Relaxed point defects in Si4TeBe (P3m1)

Each is one defect in a periodic cell, named by the atoms that it adds and removes. Nearby atoms may have rearranged, and its site needn't be the most stable one. Unless it was free, the lattice is the bulk crystal's, which may come from another functional.

One interstitial Te atom (Be9Si36Te10, charge +2), loosely relaxed in r2SCAN+rVV10:
55
Lattice="-11.6547 0 0 -5.8273 -10.0932 0 -5.8273 3.3644 9.56" pbc="T T T"
Te -15.445 -6.788 2.53
Te -11.59 -6.797 2.483
Te -7.737 -6.793 2.532
Te -5.773 -3.418 2.544
Te -11.592 -0.102 2.497
Te -3.832 -0.066 2.545
Te -13.543 -3.454 2.565
Te -9.67 -3.445 2.565
Te -7.724 -0.073 2.581
Be -17.42 -7.924 3.195
Be -13.493 -7.912 3.403
Be -9.688 -7.904 3.391
Be -11.606 -4.594 3.402
Be -7.698 -4.556 3.376
Be -15.514 -4.547 3.408
Be -13.541 -1.195 3.358
Be -9.655 -1.19 3.39
Be -5.779 -1.178 3.407
Te -17.373 -7.934 5.635
Si -13.479 -7.896 5.619
Si -9.661 -7.923 5.615
Si -15.407 -4.485 5.63
Si -11.661 -4.533 5.612
Si -7.823 -4.413 5.601
Si -13.489 -1.228 5.563
Si -9.696 -1.205 5.591
Si -5.739 -1.177 5.625
Si -9.737 -5.67 6.424
Si -11.596 -2.315 6.433
Si -15.418 -2.244 6.394
Si -7.722 -2.205 6.436
Si -5.752 1.054 6.427
Si -13.55 -5.678 6.453
Si -13.69 0.895 6.47
Si -9.404 0.919 6.509
Si -17.359 -4.362 6.918
Si -18.885 -6.315 7.032
Si -15.449 -2.301 8.744
Si -21.309 -5.674 8.784
Si -13.516 -5.674 8.789
Si -19.403 -2.297 8.773
Si -11.604 -2.324 8.783
Si -17.408 1.037 8.78
Si -13.539 1.012 8.814
Si -9.623 1.011 8.836
Si -17.379 -5.747 8.926
Si -17.425 -3.425 9.27
Si -21.322 -3.427 9.51
Si -13.541 -3.427 9.508
Si -15.483 -0.095 9.541
Si -11.589 -0.092 9.529
Si -9.578 3.249 9.529
Si -17.414 3.287 9.487
Si -13.554 3.263 9.512
Si -19.338 -0.086 9.551

One interstitial Te atom (Be9Si36Te10, charge +4), relaxed in r2SCAN+rVV10:
55
Lattice="-11.6547 0 0 -5.8273 -10.0932 0 -5.8273 3.3644 9.56" pbc="T T T"
Si -17.467 -10.03 0.089
Si -9.729 -10.03 0.088
Si -15.548 -6.685 0.057
Si -11.649 -6.684 0.058
Si -13.597 -3.304 0.097
Si -9.7 -3.311 0.08
Si -5.843 -3.311 0.08
Si -7.771 -6.655 0.153
Te -7.77 0.061 2.425
Te -15.578 -6.653 2.628
Te -11.615 -6.653 2.628
Te -7.769 -6.672 2.714
Te -13.597 -3.303 2.654
Te -9.7 -3.317 2.659
Te -5.839 -3.318 2.66
Te -11.651 0.052 2.674
Te -3.887 0.051 2.672
Be -13.597 -7.769 3.303
Be -17.482 -7.804 3.502
Be -9.712 -7.805 3.501
Be -15.526 -4.409 3.479
Be -11.668 -4.409 3.479
Be -7.77 -4.432 3.516
Be -13.597 -1.075 3.486
Be -9.687 -1.063 3.474
Be -5.852 -1.063 3.475
Si -7.773 -0.333 5.136
Si -17.529 -7.802 5.705
Si -9.665 -7.799 5.704
Si -7.769 -4.504 5.728
Si -15.571 -4.43 5.688
Si -11.626 -4.433 5.687
Si -13.599 -1.063 5.693
Te -13.597 -7.676 5.78
Si -9.818 -1.181 5.797
Si -5.723 -1.176 5.793
Si -17.462 -5.57 6.52
Si -9.733 -5.568 6.521
Si -13.598 1.145 6.511
Si -15.391 -2.271 6.583
Si -11.807 -2.27 6.582
Si -7.768 -2.336 6.642
Si -9.909 1.086 6.632
Si -5.632 1.089 6.63
Si -13.6 -5.207 6.674
Si -13.599 1.139 8.849
Si -21.389 -5.548 8.855
Si -17.462 -5.548 8.855
Si -15.529 -2.196 8.934
Si -11.667 -2.196 8.933
Si -13.598 -5.529 8.996
Si -19.426 -2.181 8.97
Si -17.48 1.173 8.965
Si -9.715 1.171 8.966
Si -19.426 -6.682 9.404

One interstitial Te atom (Be9Si36Te10, charge -2), loosely relaxed in r2SCAN+rVV10:
55
Lattice="-11.6547 0 0 -5.8273 -10.0932 0 -5.8273 3.3644 9.56" pbc="T T T"
Si -5.757 -3.372 0.013
Si -9.672 -3.347 0.042
Si -9.817 -10.024 0.063
Si -15.53 -6.773 0.062
Si -7.827 -6.654 0.052
Si -13.518 -3.3 0.055
Si -7.762 -0.004 0.054
Si -11.667 -6.688 0.198
Te -0.793 0.262 0.982
Te -5.77 -3.371 2.58
Te -9.689 -3.338 2.644
Te -15.519 -6.74 2.671
Te -7.734 -6.72 2.666
Te -13.541 -3.309 2.672
Te -7.767 0.001 2.651
Te -3.896 0.023 2.682
Te -11.636 -6.7 2.771
Be -15.5 -4.469 3.524
Be -7.71 -4.451 3.471
Be -5.825 -1.16 3.467
Be -13.586 -7.86 3.55
Be -9.678 -7.83 3.56
Be -11.62 -4.434 3.565
Be -17.447 -7.728 3.68
Be -9.568 -1.185 3.667
Be -13.63 -1.115 3.66
Te -11.547 0.012 3.805
Si -7.649 -4.457 5.677
Si -5.79 -1.259 5.664
Si -13.553 -7.915 5.755
Si -9.681 -7.859 5.772
Si -15.49 -4.505 5.754
Si -11.573 -4.477 5.777
Si -17.45 -7.75 5.888
Si -13.629 -1.157 5.869
Si -9.609 -1.174 5.874
Si -5.783 0.966 6.408
Si -13.493 -5.661 6.506
Si -9.573 -5.56 6.453
Si -17.43 -5.522 6.629
Si -15.55 -2.299 6.605
Si -11.621 -2.256 6.554
Si -7.681 -2.291 6.624
Si -13.565 1.13 6.558
Si -9.682 1.124 6.561
Si -11.468 -6.796 8.202
Si -17.376 1.015 8.728
Si -21.224 -5.612 8.787
Si -13.871 -5.446 8.776
Si -11.647 -2.275 8.891
Si -13.542 1.115 8.893
Si -9.655 1.178 8.901
Si -17.548 -5.538 8.974
Si -19.404 -2.226 8.974
Si -15.59 -2.208 8.955

One interstitial Te atom (Be9Si36Te10, charge +1, atomic moments summing to 0.4 μB), loosely relaxed in r2SCAN+rVV10:
55
Lattice="-11.6547 0 0 -5.8273 -10.0932 0 -5.8273 3.3644 9.56" pbc="T T T"
Te -15.444 -6.788 2.538
Te -11.603 -6.777 2.514
Te -7.741 -6.786 2.54
Te -5.765 -3.406 2.546
Te -11.598 -0.097 2.511
Te -3.842 -0.058 2.544
Te -13.532 -3.442 2.558
Te -9.67 -3.442 2.57
Te -7.741 -0.073 2.59
Be -17.423 -7.916 3.223
Be -13.493 -7.92 3.423
Be -9.697 -7.891 3.404
Be -11.608 -4.581 3.426
Be -15.499 -4.539 3.394
Be -7.693 -4.547 3.384
Be -13.551 -1.189 3.365
Be -9.656 -1.188 3.408
Be -5.795 -1.163 3.418
Si -13.466 -7.898 5.634
Si -9.645 -7.898 5.626
Si -15.412 -4.487 5.61
Si -11.668 -4.519 5.628
Si -7.797 -4.434 5.608
Si -13.505 -1.228 5.567
Si -9.696 -1.217 5.604
Si -5.749 -1.174 5.632
Te -17.351 -7.955 5.658
Si -9.743 -5.642 6.425
Si -15.433 -2.253 6.394
Si -11.608 -2.302 6.445
Si -7.731 -2.22 6.431
Si -5.738 1.062 6.423
Si -13.556 -5.673 6.451
Si -13.694 0.898 6.464
Si -9.354 0.887 6.52
Si -18.89 -6.37 6.945
Si -17.343 -4.378 6.887
Si -15.46 -2.313 8.744
Si -21.311 -5.676 8.776
Si -13.519 -5.675 8.789
Si -19.395 -2.307 8.767
Si -11.603 -2.319 8.794
Si -17.408 1.041 8.776
Si -13.541 1.004 8.801
Si -9.614 1.013 8.839
Si -17.392 -5.75 8.872
Si -17.426 -3.458 9.265
Si -21.319 -3.432 9.513
Si -13.541 -3.426 9.511
Si -19.337 -0.094 9.537
Si -15.487 -0.1 9.539
Si -11.586 -0.083 9.526
Si -17.412 3.292 9.492
Si -13.54 3.263 9.46
Si -9.596 3.26 9.519

One interstitial Te atom (Be9Si36Te10, charge +3, atomic moments summing to 0.3 μB), loosely relaxed in r2SCAN+rVV10:
55
Lattice="-11.6547 0 0 -5.8273 -10.0932 0 -5.8273 3.3644 9.56" pbc="T T T"
Si -17.471 -10.029 0.085
Si -9.725 -10.029 0.083
Si -15.553 -6.687 0.052
Si -11.644 -6.687 0.053
Si -7.771 -6.659 0.147
Si -13.598 -3.309 0.078
Si -9.697 -3.306 0.076
Si -5.846 -3.307 0.078
Te -7.769 0.069 2.428
Te -15.575 -6.65 2.628
Te -11.621 -6.65 2.628
Te -13.598 -3.299 2.637
Te -7.77 -6.676 2.713
Te -9.699 -3.311 2.667
Te -5.845 -3.312 2.667
Te -11.646 0.051 2.676
Te -3.893 0.05 2.674
Be -13.599 -7.761 3.322
Be -17.479 -7.806 3.507
Be -9.717 -7.807 3.506
Be -15.529 -4.403 3.476
Be -11.668 -4.404 3.477
Be -7.772 -4.435 3.523
Be -13.597 -1.071 3.485
Be -9.668 -1.058 3.502
Be -5.869 -1.059 3.505
Si -7.766 -0.353 5.169
Si -17.52 -7.806 5.711
Si -9.677 -7.804 5.71
Si -7.769 -4.508 5.731
Si -15.564 -4.424 5.684
Si -11.632 -4.424 5.686
Si -13.598 -1.066 5.693
Te -13.6 -7.682 5.786
Si -9.834 -1.177 5.81
Si -5.699 -1.174 5.813
Si -17.455 -5.569 6.51
Si -9.741 -5.568 6.511
Si -13.599 1.148 6.503
Si -15.388 -2.273 6.586
Si -11.805 -2.269 6.584
Si -7.766 -2.332 6.62
Si -9.939 1.052 6.64
Si -5.6 1.051 6.64
Si -13.601 -5.194 6.656
Si -21.392 -5.547 8.843
Si -17.459 -5.547 8.843
Si -13.598 1.154 8.842
Si -15.527 -2.194 8.933
Si -11.669 -2.195 8.932
Si -13.598 -5.527 8.978
Si -19.425 -2.192 8.951
Si -17.477 1.173 8.96
Si -9.72 1.173 8.961
Si -19.426 -6.667 9.405

One interstitial Te atom (Be9Si36Te10, charge -1, atomic moments summing to 0.4 μB), loosely relaxed in r2SCAN+rVV10:
55
Lattice="-11.6547 0 0 -5.8273 -10.0932 0 -5.8273 3.3644 9.56" pbc="T T T"
Si -7.79 -6.706 0.043
Si -9.678 -3.354 0.04
Si -5.775 -3.366 0.014
Si -7.749 0.001 0.047
Si -9.739 -10.037 0.056
Si -15.526 -6.756 0.062
Si -13.534 -3.316 0.062
Si -11.654 -6.701 0.19
Te -0.796 0.328 1.207
Te -9.692 -3.353 2.638
Te -5.793 -3.366 2.572
Te -7.753 0.005 2.638
Te -15.527 -6.743 2.664
Te -7.738 -6.717 2.672
Te -13.548 -3.309 2.669
Te -3.899 0.015 2.683
Te -11.635 -6.707 2.754
Be -13.587 -7.858 3.527
Be -9.681 -7.835 3.544
Be -15.521 -4.462 3.478
Be -7.719 -4.456 3.469
Be -11.627 -4.444 3.543
Be -5.826 -1.156 3.462
Be -17.447 -7.737 3.695
Be -9.499 -1.225 3.675
Be -13.628 -1.123 3.674
Te -11.468 -0.034 3.786
Si -13.567 -7.893 5.732
Si -15.546 -4.47 5.697
Si -7.673 -4.455 5.675
Si -5.8 -1.222 5.664
Si -9.679 -7.855 5.752
Si -11.598 -4.477 5.752
Si -17.453 -7.753 5.899
Si -13.637 -1.156 5.874
Si -9.609 -1.171 5.894
Si -13.586 -5.609 6.396
Si -9.6 -5.564 6.431
Si -5.792 1.008 6.395
Si -17.447 -5.526 6.619
Si -15.564 -2.279 6.595
Si -11.629 -2.262 6.561
Si -7.679 -2.284 6.62
Si -13.575 1.133 6.558
Si -9.677 1.131 6.571
Si -11.514 -6.775 8.514
Si -13.739 -5.514 8.702
Si -17.407 1.005 8.716
Si -21.216 -5.58 8.757
Si -11.642 -2.267 8.896
Si -15.566 -2.237 8.949
Si -13.557 1.12 8.89
Si -9.662 1.163 8.909
Si -17.499 -5.554 8.968
Si -19.393 -2.235 8.969

Be in place of one Te atom (Be10Si36Te8, charge -2), loosely relaxed in r2SCAN+rVV10:
54
Lattice="-11.6547 0 0 -5.8273 -10.0932 0 -5.8273 3.3644 9.56" pbc="T T T"
Si -9.665 -10.084 0.024
Si -15.517 -6.788 0.014
Si -7.76 -6.801 0.03
Si -13.549 -3.383 0.01
Si -9.702 -3.408 0.02
Si -5.804 -3.396 0.013
Si -7.737 -0.016 0.015
Si -11.636 -0.026 0.158
Be -11.932 0.158 2.294
Te -15.487 -6.783 2.616
Te -11.595 -6.772 2.579
Te -7.653 -6.838 2.633
Te -13.535 -3.39 2.603
Te -5.802 -3.388 2.594
Te -9.705 -3.296 2.572
Te -7.821 -0.05 2.569
Te -3.706 -0.05 2.619
Be -17.333 -8.12 3.44
Be -13.531 -7.917 3.44
Be -15.498 -4.517 3.421
Be -11.568 -4.517 3.43
Be -7.793 -4.519 3.401
Be -5.793 -1.095 3.406
Be -9.644 -7.891 3.462
Be -13.241 -1.128 3.465
Be -11.429 -0.095 4.24
Si -15.52 -4.517 5.643
Si -7.774 -4.502 5.634
Si -5.835 -1.135 5.639
Si -17.441 -7.893 5.678
Si -13.569 -7.884 5.676
Si -9.68 -7.881 5.684
Si -11.625 -4.515 5.663
Si -13.575 -1.176 5.688
Si -9.869 -1.04 5.699
Si -7.845 -2.217 6.343
Si -17.472 -5.611 6.432
Si -13.579 -5.628 6.443
Si -15.557 -2.28 6.448
Si -9.687 -5.633 6.476
Si -13.566 1.079 6.481
Si -5.801 1.091 6.477
Si -11.675 -2.295 6.553
Si -9.686 1.147 6.566
Si -21.371 -5.675 8.83
Si -13.525 -5.669 8.793
Si -17.459 -5.637 8.802
Si -19.449 -2.254 8.754
Si -15.515 -2.282 8.811
Si -17.447 1.129 8.825
Si -13.58 1.086 8.836
Si -11.648 -2.305 8.892
Si -9.676 1.12 8.899
Si -17.481 -3.378 9.513

Be in place of one Te atom (Be10Si36Te8, charge -1, atomic moments summing to 0.5 μB), loosely relaxed in r2SCAN+rVV10:
54
Lattice="-11.6547 0 0 -5.8273 -10.0932 0 -5.8273 3.3644 9.56" pbc="T T T"
Si -15.512 -6.79 0.007
Si -7.758 -6.806 0.019
Si -13.549 -3.382 0.001
Si -9.695 -3.407 0.024
Si -5.801 -3.399 0.019
Si -7.736 -0.016 0.016
Si -3.832 0.002 0.009
Si -11.621 -0.033 0.126
Be -11.854 0.121 2.269
Te -15.505 -6.81 2.607
Te -11.615 -6.762 2.554
Te -7.686 -6.833 2.62
Te -13.515 -3.371 2.595
Te -5.795 -3.393 2.594
Te -9.7 -3.287 2.575
Te -7.846 -0.057 2.569
Te -3.747 -0.03 2.608
Be -13.539 -7.925 3.431
Be -15.49 -4.518 3.415
Be -11.561 -4.51 3.426
Be -7.789 -4.506 3.401
Be -5.824 -1.105 3.41
Be -17.4 -8.083 3.468
Be -9.672 -7.879 3.457
Be -13.335 -1.089 3.476
Be -11.48 -0.073 4.354
Si -15.503 -4.523 5.632
Si -7.769 -4.506 5.629
Si -5.826 -1.133 5.637
Si -17.44 -7.914 5.714
Si -13.562 -7.886 5.665
Si -9.685 -7.879 5.679
Si -11.62 -4.516 5.66
Si -13.542 -1.158 5.722
Si -9.851 -1.055 5.714
Si -7.827 -2.225 6.347
Si -17.462 -5.607 6.415
Si -13.569 -5.634 6.438
Si -15.541 -2.279 6.424
Si -9.682 -5.632 6.467
Si -13.578 1.091 6.506
Si -5.799 1.09 6.472
Si -11.652 -2.303 6.571
Si -9.665 1.133 6.569
Si -21.358 -5.671 8.818
Si -13.522 -5.673 8.788
Si -17.454 -5.649 8.79
Si -19.44 -2.257 8.756
Si -15.502 -2.275 8.8
Si -17.442 1.116 8.817
Si -11.643 -2.308 8.905
Si -13.576 1.088 8.856
Si -9.676 1.114 8.901
Si -17.47 -3.383 9.496

Si in place of one Be atom (Be8Si37Te9, charge +2), loosely relaxed in r2SCAN+rVV10:
54
Lattice="-11.6547 0 0 -5.8273 -10.0932 0 -5.8273 3.3644 9.56" pbc="T T T"
Si -11.653 -6.731 0.017
Si -13.597 -3.367 0.008
Si -9.711 -3.366 0.009
Si -5.826 -3.367 0.006
Si -7.77 -0.001 0.007
Si -3.883 -0.001 0.007
Te -15.474 -6.681 2.561
Te -11.652 -6.723 2.601
Te -7.833 -6.684 2.561
Te -13.594 -3.373 2.591
Te -9.713 -3.375 2.592
Te -5.827 -3.345 2.591
Te -11.655 -0.092 2.563
Te -7.767 0.003 2.592
Te -3.89 0.001 2.592
Be -13.565 -7.872 3.481
Be -9.742 -7.874 3.482
Be -11.654 -4.484 3.467
Be -15.556 -4.432 3.484
Be -7.752 -4.436 3.484
Be -13.647 -1.135 3.486
Be -9.664 -1.137 3.485
Be -5.829 -1.107 3.474
Si -17.48 -7.858 3.557
Si -13.588 -7.846 5.69
Si -9.718 -7.847 5.691
Si -15.529 -4.481 5.692
Si -11.653 -4.49 5.684
Si -7.776 -4.482 5.693
Si -13.596 -1.138 5.693
Si -9.711 -1.138 5.693
Si -5.826 -1.12 5.698
Si -17.48 -7.851 5.893
Si -13.594 -5.605 6.452
Si -9.713 -5.605 6.453
Si -17.48 -5.549 6.491
Si -15.543 -2.24 6.472
Si -11.654 -2.247 6.453
Si -7.765 -2.24 6.471
Si -13.644 1.09 6.488
Si -9.662 1.09 6.488
Si -5.826 1.124 6.466
Si -21.355 -5.62 8.807
Si -13.606 -5.621 8.806
Si -19.415 -2.246 8.831
Si -15.545 -2.246 8.833
Si -11.653 -2.237 8.805
Si -17.481 1.105 8.827
Si -13.596 1.116 8.846
Si -9.71 1.115 8.845
Si -17.48 -5.611 8.85
Si -11.654 -6.721 9.5
Si -13.583 -3.373 9.502
Si -9.722 -3.373 9.502

Si in place of one Be atom (Be8Si37Te9, charge +4), loosely relaxed in r2SCAN+rVV10:
54
Lattice="-11.6547 0 0 -5.8273 -10.0932 0 -5.8273 3.3644 9.56" pbc="T T T"
Si -13.594 -10.067 0.029
Si -9.715 -10.068 0.029
Si -11.654 -6.7 0.047
Si -13.596 -3.337 0.032
Si -9.713 -3.338 0.035
Si -5.827 -3.329 0.027
Te -11.658 -6.694 2.614
Te -7.837 -6.653 2.575
Te -15.468 -6.647 2.572
Te -13.597 -3.345 2.601
Te -9.715 -3.342 2.603
Te -5.83 -3.314 2.596
Te -11.659 -0.066 2.576
Te -7.767 0.032 2.598
Te -3.894 0.031 2.599
Be -11.658 -4.452 3.444
Si -17.48 -7.824 3.535
Be -13.569 -7.844 3.467
Be -9.75 -7.843 3.466
Be -15.561 -4.397 3.466
Be -7.755 -4.4 3.465
Be -13.655 -1.106 3.465
Be -9.665 -1.104 3.466
Be -5.833 -1.076 3.451
Si -13.592 -7.815 5.671
Si -9.73 -7.812 5.67
Si -15.541 -4.442 5.67
Si -11.665 -4.44 5.655
Si -7.784 -4.441 5.669
Si -13.606 -1.087 5.669
Si -9.714 -1.087 5.67
Si -5.836 -1.076 5.669
Si -17.484 -7.828 5.876
Si -17.472 -5.565 6.537
Si -13.573 -5.623 6.506
Si -9.704 -5.619 6.504
Si -15.52 -2.259 6.528
Si -11.635 -2.257 6.511
Si -7.753 -2.259 6.526
Si -13.638 1.095 6.534
Si -9.647 1.093 6.533
Si -5.811 1.114 6.516
Si -21.355 -5.587 8.843
Si -13.611 -5.586 8.843
Si -11.656 -2.197 8.846
Si -17.482 -5.573 8.881
Si -19.417 -2.213 8.87
Si -15.547 -2.212 8.87
Si -17.482 1.141 8.86
Si -13.603 1.148 8.876
Si -9.708 1.148 8.875
Si -11.656 -6.69 9.527
Si -13.584 -3.344 9.531
Si -9.726 -3.344 9.529

Si in place of one Te atom (Be9Si37Te8, charge -1, atomic moments summing to 0.5 μB), relaxed in r2SCAN+rVV10:
54
Lattice="-11.6547 0 0 -5.8273 -10.0932 0 -5.8273 3.3644 9.56" pbc="T T T"
Si -9.709 -10.089 0.005
Si -15.537 -6.737 0.006
Si -7.778 -6.742 0.01
Si -13.595 -3.367 0.003
Si -5.83 -3.369 0.001
Si -11.654 -0.004 0.209
Te -15.55 -6.723 2.598
Te -11.64 -6.744 2.59
Te -7.739 -6.744 2.6
Te -13.602 -3.362 2.596
Te -5.846 -3.353 2.598
Te -9.751 -3.331 2.584
Te -7.843 0.012 2.582
Te -3.826 -0.016 2.596
Si -11.73 0.073 2.563
Be -17.432 -7.99 3.412
Be -13.406 -1.113 3.43
Be -9.687 -7.858 3.459
Be -13.602 -7.835 3.458
Be -15.544 -4.483 3.459
Be -11.666 -4.495 3.46
Be -7.797 -4.485 3.46
Be -9.866 -1.064 3.461
Be -5.835 -1.098 3.459
Si -17.481 -7.855 5.645
Si -13.598 -7.852 5.684
Si -9.715 -7.853 5.684
Si -15.538 -4.492 5.689
Si -11.659 -4.492 5.686
Si -7.783 -4.491 5.687
Si -13.593 -1.13 5.658
Si -9.738 -1.113 5.681
Si -5.834 -1.112 5.685
Si -7.783 -2.237 6.448
Si -13.593 1.117 6.447
Si -17.487 -5.616 6.451
Si -13.596 -5.611 6.484
Si -9.723 -5.611 6.483
Si -15.541 -2.238 6.452
Si -11.666 -2.246 6.472
Si -9.721 1.131 6.466
Si -5.831 1.13 6.486
Si -21.408 -5.63 8.844
Si -17.487 -5.617 8.814
Si -13.566 -5.635 8.847
Si -11.66 -2.258 8.831
Si -19.431 -2.248 8.812
Si -15.54 -2.247 8.815
Si -13.598 1.113 8.81
Si -9.714 1.118 8.825
Si -17.491 1.159 8.846
Si -19.439 -6.726 9.549
Si -17.485 -3.367 9.551
Si -15.552 0.005 9.551

Te in place of one Be atom (Be8Si36Te10, charge +2), loosely relaxed in r2SCAN+rVV10:
54
Lattice="-11.6547 0 0 -5.8273 -10.0932 0 -5.8273 3.3644 9.56" pbc="T T T"
Si -11.653 -6.734 0.018
Si -13.573 -3.395 0.036
Si -9.734 -3.397 0.036
Si -5.826 -3.377 0.012
Si -11.654 -0.034 0.025
Si -7.794 -0.024 0.041
Si -3.859 -0.024 0.041
Te -15.197 -6.607 2.41
Te -8.114 -6.605 2.407
Te -11.657 -6.682 2.599
Te -5.827 -3.411 2.591
Te -13.536 -3.244 2.614
Te -9.774 -3.242 2.614
Te -7.767 -0.037 2.607
Te -3.887 -0.035 2.608
Te -11.657 0.258 2.567
Be -15.452 -4.407 3.441
Be -7.858 -4.405 3.439
Be -5.826 -1.154 3.429
Be -13.504 -0.991 3.44
Be -9.808 -0.989 3.44
Be -13.523 -7.921 3.468
Be -9.789 -7.918 3.468
Be -11.655 -4.438 3.479
Te -17.483 -6.711 4.109
Si -5.826 -1.111 5.644
Si -13.583 -7.848 5.674
Si -9.725 -7.85 5.674
Si -15.514 -4.498 5.697
Si -11.653 -4.503 5.688
Si -7.793 -4.5 5.696
Si -13.576 -1.146 5.655
Si -9.729 -1.145 5.655
Si -11.654 2.142 6.267
Si -15.548 -2.219 6.424
Si -7.76 -2.219 6.424
Si -13.585 -5.624 6.467
Si -9.723 -5.626 6.468
Si -11.653 -2.254 6.455
Si -13.707 1.046 6.545
Si -9.603 1.047 6.545
Si -5.828 1.119 6.457
Si -17.481 -5.502 6.64
Si -21.379 -5.664 8.81
Si -13.584 -5.664 8.809
Si -19.414 -2.263 8.79
Si -15.547 -2.265 8.792
Si -11.653 -2.241 8.797
Si -17.48 1.092 8.818
Si -13.628 1.087 8.89
Si -9.679 1.087 8.89
Si -17.481 -5.637 8.979
Si -13.589 -3.403 9.439
Si -9.718 -3.402 9.439

Te in place of one Be atom (Be8Si36Te10, charge -2), loosely relaxed in r2SCAN+rVV10:
54
Lattice="-11.6547 0 0 -5.8273 -10.0932 0 -5.8273 3.3644 9.56" pbc="T T T"
Si -11.673 -6.599 0.073
Si -9.809 -3.407 0.06
Te -15.491 -6.734 2.373
Te -11.639 0.004 2.407
Te -5.828 -3.395 2.533
Te -13.621 -3.338 2.535
Te -3.875 0.013 2.536
Te -7.675 -6.788 2.557
Te -9.744 -3.407 2.645
Te -7.776 -0.005 2.557
Te -11.624 -6.669 2.651
Be -13.589 -7.821 3.373
Be -9.651 -7.814 3.395
Be -15.53 -4.552 3.38
Be -7.773 -4.556 3.396
Be -13.539 -1.084 3.38
Be -9.756 -1.131 3.378
Be -5.809 -1.141 3.361
Be -11.71 -4.443 3.498
Te -16.885 -8.152 4.859
Si -13.447 -7.884 5.607
Si -9.732 -7.828 5.619
Si -15.572 -4.546 5.628
Si -7.798 -4.5 5.617
Si -9.634 -1.246 5.608
Si -5.768 -1.168 5.564
Si -13.571 -1.074 5.623
Si -11.712 -4.46 5.693
Si -13.628 -5.644 6.44
Si -9.75 -5.592 6.41
Si -15.503 -2.272 6.404
Si -7.684 -2.289 6.378
Si -11.65 -2.207 6.444
Si -9.378 0.921 6.393
Si -5.744 1.06 6.379
Si -17.564 -5.392 6.632
Si -13.835 1.09 6.609
Si -11.966 2.399 7.134
Si -9.952 1.259 8.638
Si -21.387 -5.608 8.743
Si -19.4 -2.166 8.721
Si -17.515 1.056 8.728
Si -13.593 -5.623 8.783
Si -15.529 -2.247 8.783
Si -11.655 -2.241 8.786
Si -17.523 -5.436 8.942
Si -13.736 1.079 8.928
Si -9.654 -3.326 9.409
Si -7.886 0.09 9.448
Si -5.828 3.29 9.434
Si -19.438 -6.713 9.511
Si -15.588 -6.656 9.508
Si -11.736 0.005 9.503
Si -13.593 -3.371 9.556

Te in place of one Be atom (Be8Si36Te10, charge +1, atomic moments summing to 0.5 μB), loosely relaxed in r2SCAN+rVV10:
54
Lattice="-11.6547 0 0 -5.8273 -10.0932 0 -5.8273 3.3644 9.56" pbc="T T T"
Si -11.654 -6.697 0.034
Si -13.586 -3.377 0.045
Si -9.722 -3.378 0.045
Si -5.827 -3.369 0.015
Si -7.776 0.004 0.028
Si -3.878 0.004 0.028
Te -15.036 -6.589 2.42
Te -8.275 -6.591 2.418
Te -11.654 0.185 2.518
Te -11.656 -6.65 2.609
Te -5.828 -3.462 2.592
Te -13.545 -3.233 2.631
Te -9.765 -3.233 2.631
Te -7.75 -0.046 2.603
Te -3.905 -0.045 2.603
Be -5.827 -1.201 3.429
Be -13.475 -7.949 3.496
Be -9.838 -7.949 3.497
Be -15.458 -4.434 3.467
Be -11.655 -4.41 3.501
Be -7.852 -4.434 3.465
Be -13.526 -0.987 3.459
Be -9.784 -0.987 3.459
Te -17.483 -7.018 3.846
Si -5.826 -1.125 5.637
Si -13.58 -7.849 5.697
Si -9.727 -7.849 5.697
Si -15.533 -4.493 5.696
Si -11.653 -4.487 5.706
Si -7.773 -4.494 5.695
Si -13.58 -1.13 5.678
Si -9.726 -1.13 5.678
Si -17.48 -7.88 6.215
Si -15.548 -2.224 6.436
Si -7.76 -2.224 6.435
Si -13.595 -5.609 6.466
Si -9.712 -5.609 6.467
Si -11.653 -2.249 6.482
Si -13.68 1.069 6.542
Si -9.628 1.069 6.542
Si -5.827 1.101 6.463
Si -17.48 -5.526 6.602
Si -21.372 -5.645 8.809
Si -13.589 -5.646 8.808
Si -19.42 -2.238 8.793
Si -15.542 -2.24 8.794
Si -11.654 -2.243 8.834
Si -17.481 1.081 8.816
Si -17.481 -5.575 8.941
Si -13.619 1.111 8.885
Si -9.689 1.111 8.885
Si -13.604 -3.389 9.476
Si -9.703 -3.387 9.476
Si -17.481 3.328 9.537

Te in place of one Be atom (Be8Si36Te10, charge -1, atomic moments summing to 0.5 μB), loosely relaxed in r2SCAN+rVV10:
54
Lattice="-11.6547 0 0 -5.8273 -10.0932 0 -5.8273 3.3644 9.56" pbc="T T T"
Si -11.683 -6.629 0.043
Si -9.82 -3.413 0.055
Te -15.473 -6.716 2.385
Te -7.673 -6.789 2.549
Te -5.826 -3.388 2.543
Te -13.615 -3.333 2.524
Te -11.627 -0.016 2.453
Te -3.875 0.013 2.535
Te -11.62 -6.69 2.623
Te -9.739 -3.425 2.626
Te -7.772 -0.006 2.558
Be -13.579 -7.825 3.368
Be -9.647 -7.815 3.388
Be -7.768 -4.56 3.39
Be -15.523 -4.531 3.371
Be -9.732 -1.158 3.369
Be -13.555 -1.085 3.388
Be -5.808 -1.132 3.37
Be -11.706 -4.458 3.474
Te -16.913 -8.095 4.854
Si -13.438 -7.865 5.602
Si -9.744 -7.816 5.613
Si -15.535 -4.529 5.615
Si -7.794 -4.502 5.612
Si -9.653 -1.237 5.595
Si -13.585 -1.084 5.628
Si -5.775 -1.148 5.58
Si -11.697 -4.456 5.677
Si -13.605 -5.634 6.443
Si -9.745 -5.589 6.415
Si -15.513 -2.266 6.404
Si -7.693 -2.278 6.387
Si -11.658 -2.207 6.443
Si -9.376 0.951 6.386
Si -5.747 1.081 6.4
Si -17.529 -5.419 6.577
Si -13.865 1.076 6.609
Si -11.977 2.34 7.167
Si -19.416 -2.174 8.732
Si -9.923 1.233 8.661
Si -21.385 -5.596 8.753
Si -13.598 -5.61 8.788
Si -15.545 -2.254 8.778
Si -11.675 -2.237 8.785
Si -17.515 1.089 8.754
Si -17.518 -5.487 8.905
Si -13.741 1.067 8.936
Si -9.682 -3.321 9.422
Si -11.657 -6.761 9.464
Si -19.448 -6.723 9.517
Si -15.575 -6.671 9.512
Si -11.735 0.002 9.517
Si -7.869 0.084 9.454
Si -13.607 -3.364 9.557
